Relaxed structures from a DFT study of gaseous WCl2Br2; name: dibromodichlorotungsten

They can include metastable forms and fragments. An ion may have rearranged or come apart. Learned potentials proposed many of the starting structures.

The neutral form of WCl2Br2 (2 Br, 2 Cl and 1 W atoms, triplet), relaxed in ωB97X-D3(BJ):
5
pbc="F F F"
W -0.037 -0.039 -0.008
Cl 0.425 -2.076 -0.82
Cl -2.228 0.181 0.408
Br 0.645 1.617 -1.578
Br 1.195 0.318 1.999

The cation of WCl2Br2 (2 Br, 2 Cl and 1 W atoms, charge +1, doublet), relaxed in ωB97X-D3(BJ):
5
pbc="F F F"
W -0.048 -0.051 -0.012
Cl 0.509 -1.998 -0.811
Cl -2.155 0.284 0.422
Br 0.585 1.535 -1.573
Br 1.108 0.23 1.972

The anion of WCl2Br2 (2 Br, 2 Cl and 1 W atoms, charge -1, quartet), relaxed in ωB97X-D3(BJ):
5
pbc="F F F"
W -0.023 -0.023 -0.006
Cl 0.057 -2.197 -0.862
Cl -2.341 -0.185 0.248
Br 0.926 1.845 -1.334
Br 1.38 0.559 1.953
